Relaxed point defects in GeHfO4 (I41/a)

Each is one defect in a periodic cell, named by the atoms that it adds and removes. Nearby atoms may have rearranged, and its site needn't be the most stable one. Unless it was free, the lattice is the bulk crystal's, which may come from another functional.

One interstitial H atom (Ge16HHf16O64, charge -1), loosely relaxed in r2SCAN:
97
Lattice="-9.7085 0 0 0 -9.7085 0 -4.8542 -4.8542 10.5203" pbc="T T T"
Hf -2.428 -7.308 0.002
Hf -7.279 -7.249 0.002
Hf -7.311 -2.461 0.04
Hf -2.399 -2.387 0.039
O -3.422 -4.096 0.797
O -6.283 -0.753 0.801
O -3.565 -8.879 0.875
O -8.394 -8.808 0.853
O -6.145 -5.672 0.876
O -1.316 -5.747 0.852
O -8.472 -4.015 0.852
H -4.864 -2.442 0.865
O -1.243 -0.829 0.85
O -1.252 -3.322 1.734
O -8.466 -1.517 1.729
O -6.155 -8.114 1.755
O -1.301 -8.124 1.754
O -8.413 -6.431 1.752
O -3.559 -6.438 1.752
O -6.523 -3.223 1.944
O -3.207 -1.613 1.928
Ge -4.859 -2.425 2.361
Hf -7.258 -9.719 2.609
Ge -9.709 -7.278 2.639
Ge -4.855 -7.277 2.643
Hf -2.451 -4.837 2.608
Ge -9.708 -2.424 2.623
Hf -2.385 -9.692 2.655
Hf -7.328 -4.867 2.658
O -5.623 -10.809 3.383
O -4.089 -3.747 3.381
O -10.529 -10.829 3.531
O -8.846 -8.596 3.489
O -3.973 -8.556 3.519
O -10.576 -5.963 3.489
O -5.738 -6 3.521
O -8.894 -3.73 3.533
O -8.092 -10.828 4.379
O -11.238 -8.558 4.408
O -6.421 -8.595 4.376
O -8.184 -6.003 4.407
O -3.291 -5.964 4.374
O -11.331 -3.734 4.383
O -3.228 -10.748 4.458
O -6.483 -3.813 4.463
Hf -4.847 -9.722 5.228
Ge -7.273 -7.287 5.248
Ge -2.439 -7.271 5.247
Hf -4.863 -4.836 5.229
Ge -2.427 -12.113 5.256
Hf -9.686 -9.712 5.258
Hf -9.735 -4.847 5.258
Ge -7.284 -2.445 5.257
O -10.812 -11.29 6.136
O -5.961 -11.294 6.096
O -8.578 -8.138 6.127
O -3.735 -8.134 6.125
O -10.841 -6.424 6.127
O -5.978 -6.422 6.126
O -8.604 -3.273 6.139
O -3.75 -3.263 6.096
O -8.578 -10.56 7.015
O -3.743 -10.555 7.032
O -10.815 -8.861 7.03
O -5.974 -8.856 7.005
O -8.605 -5.7 7.031
O -3.736 -5.703 7.005
O -10.84 -4.002 7.016
O -5.964 -4.003 7.033
Hf -9.709 -12.135 7.882
Hf -4.854 -12.133 7.882
Ge -12.139 -9.7 7.889
Ge -7.281 -9.69 7.889
Hf -9.71 -7.281 7.894
Hf -4.856 -7.28 7.877
Ge -12.139 -4.868 7.892
Ge -7.28 -4.858 7.884
O -12.989 -13.256 8.746
O -6.427 -11.009 8.745
O -8.13 -13.26 8.756
O -11.287 -11.01 8.755
O -12.986 -8.389 8.753
O -8.152 -8.392 8.751
O -11.268 -6.167 8.753
O -6.433 -6.167 8.753
O -10.561 -13.223 9.632
O -5.7 -13.247 9.641
O -13.715 -11.016 9.639
O -8.856 -11.045 9.63
O -5.726 -8.399 9.621
O -13.692 -6.158 9.622
O -10.574 -8.423 9.671
O -8.85 -6.142 9.675
Ge -14.517 -14.544 10.5
Ge -9.744 -14.543 10.504
Ge -9.671 -9.724 10.502
Ge -4.9 -9.721 10.499

One interstitial H atom (Ge32HHf32O128, charge +1), loosely relaxed in r2SCAN:
193
Lattice="9.7085 9.7085 0 -9.7085 9.7085 0 0 9.7085 10.5203" pbc="T T T"
Hf 2.42 7.28 0
Ge -0.01 9.705 -0.001
Ge 4.853 9.703 0.001
Hf 7.269 12.146 0.001
Ge 4.853 14.555 0.001
Hf -2.448 16.967 0.004
H -7.599 9.811 0.407
O -8.335 10.431 0.714
O -6.263 8.918 0.805
O -1.312 4 0.868
O -3.553 5.704 0.871
O 1.305 5.686 0.867
O 3.543 8.85 0.866
O -1.325 8.857 0.866
O -3.564 10.562 0.869
O 1.303 10.556 0.864
O 6.171 10.554 0.864
O -6.154 13.723 0.858
O -1.321 13.707 0.864
O 3.539 13.712 0.867
O -3.546 15.409 0.87
O 1.295 15.402 0.865
O -1.33 18.541 0.878
O 1.306 3.219 1.724
O 8.436 11.256 1.739
O 3.542 16.15 1.749
O -1.319 6.431 1.76
O 3.535 6.421 1.762
O -3.578 8.142 1.75
O 1.303 8.125 1.756
O 6.156 8.126 1.763
O -6.198 11.273 1.77
O -1.321 11.281 1.759
O 3.544 11.279 1.757
O -3.558 12.982 1.756
O 1.304 12.982 1.759
O 6.166 12.977 1.761
O -1.312 16.13 1.761
O 1.321 17.836 1.784
Hf 2.418 4.845 2.626
Hf -2.429 4.851 2.624
Ge -0.005 7.277 2.628
Ge 4.844 7.275 2.63
Hf -2.433 9.705 2.629
Hf 2.421 9.704 2.625
Hf 7.275 9.703 2.634
Ge -4.869 12.123 2.618
Ge -0.007 12.129 2.625
Ge 4.85 12.13 2.628
Hf -2.434 14.555 2.633
Hf 2.42 14.552 2.631
Ge -0.003 16.983 2.63
Ge 4.859 16.968 2.634
Ge -0.009 21.842 2.645
Hf 2.452 19.383 2.729
O 0.844 5.96 3.49
O -0.86 8.584 3.496
O 3.996 8.585 3.496
O -4.015 10.819 3.497
O 0.845 10.82 3.491
O 5.706 10.824 3.495
O -5.717 13.434 3.491
O -0.857 13.439 3.494
O 4.002 13.443 3.494
O 8.854 13.446 3.495
O -4.01 15.675 3.496
O 0.849 15.675 3.499
O 5.707 15.669 3.501
O -0.853 18.294 3.5
O 4.015 18.284 3.503
O 0.854 20.506 3.463
O -1.577 5.966 4.389
O -3.281 8.581 4.391
O 1.567 8.583 4.384
O -6.432 10.813 4.415
O -1.585 10.82 4.387
O 3.278 10.825 4.383
O -8.147 13.42 4.371
O -3.286 13.44 4.387
O 1.575 13.445 4.383
O 6.43 13.441 4.387
O -6.442 15.667 4.384
O -1.581 15.677 4.389
O 3.283 15.682 4.385
O -3.278 18.299 4.39
O 1.582 18.29 4.418
O -1.567 20.544 4.379
Ge 2.423 7.276 5.248
Hf -0.004 9.705 5.25
Ge 2.425 12.134 5.249
Hf -4.839 9.708 5.273
Hf 4.851 9.703 5.251
Ge -2.429 12.135 5.252
Ge 7.279 12.132 5.256
Hf -4.857 14.56 5.253
Hf -0.006 14.562 5.252
Hf 4.855 14.555 5.258
Hf 9.707 14.559 5.257
Ge -2.433 16.985 5.258
Ge 2.434 16.975 5.281
Ge 7.282 16.983 5.26
Hf -0.013 19.404 5.264
Ge 2.422 21.843 5.268
O -1.127 8.13 6.136
O -3.729 11.279 6.134
O 1.116 11.281 6.113
O -5.977 12.985 6.127
O -1.12 12.986 6.12
O 3.731 12.986 6.124
O -8.594 16.134 6.123
O -3.743 16.135 6.124
O 1.117 16.13 6.135
O 5.97 16.134 6.128
O -5.981 17.84 6.119
O -1.124 17.836 6.129
O 3.744 17.841 6.131
O -3.737 20.989 6.125
O 1.107 20.984 6.116
O -1.121 22.694 6.124
O 1.107 8.852 7.012
O -1.114 10.564 7.015
O 3.743 10.561 7.008
O -3.742 13.708 7.019
O 1.12 13.711 7.007
O 5.969 13.71 7.016
O -5.976 15.411 7.013
O -1.122 15.413 7.019
O 3.732 15.42 7.011
O 8.588 15.407 7.018
O -3.743 18.562 7.018
O 1.113 18.562 7.026
O 5.979 18.558 7.024
O -1.126 20.265 7.016
O 3.738 20.264 7.028
O 1.12 23.406 7.008
Ge -2.428 9.718 7.877
Ge 2.426 9.708 7.858
Hf 0 12.147 7.866
Hf 4.857 12.135 7.876
Ge -7.279 14.547 7.874
Ge -2.434 14.565 7.885
Ge 2.416 14.58 7.871
Ge 7.279 14.557 7.886
Hf -9.706 16.971 7.872
Hf -4.862 16.989 7.878
Hf -0.01 16.992 7.892
Hf 4.85 16.989 7.891
Ge -2.434 19.414 7.884
Ge 2.424 19.413 7.892
Hf -0.006 21.837 7.887
Hf 4.852 21.84 7.891
O 1.579 11.025 8.724
O 3.278 13.277 8.749
O -6.442 18.105 8.74
O 1.574 25.561 8.75
O -1.579 13.258 8.754
O -3.287 15.873 8.756
O 1.568 15.874 8.758
O 6.435 15.875 8.755
O -1.59 18.107 8.759
O 3.275 18.103 8.759
O 8.173 18.164 8.789
O -3.293 20.717 8.757
O 1.572 20.725 8.754
O 6.434 20.727 8.76
O -1.58 22.958 8.755
O 3.277 22.956 8.756
O -0.842 11.054 9.646
O 0.846 13.27 9.63
O -5.706 15.86 9.644
O -0.861 15.877 9.65
O 4.003 15.875 9.647
O -8.847 18.077 9.642
O 5.709 18.105 9.649
O -5.721 20.745 9.65
O -0.86 20.722 9.648
O -4.006 22.962 9.642
O 0.847 22.956 9.646
O -0.855 25.583 9.648
O -4.006 13.251 9.651
O -4.027 18.103 9.655
O 0.843 18.104 9.653
O 4.004 20.723 9.653
Ge 9.584 19.342 10.396
Hf 2.451 12.236 10.469
Ge -0.015 14.568 10.513
Ge 4.865 14.571 10.505
Hf -2.438 16.991 10.517
Ge -4.862 19.428 10.505
Hf -2.433 21.84 10.517
Hf 2.422 21.837 10.518
Ge -0.015 24.26 10.51
Hf 2.425 26.632 10.508
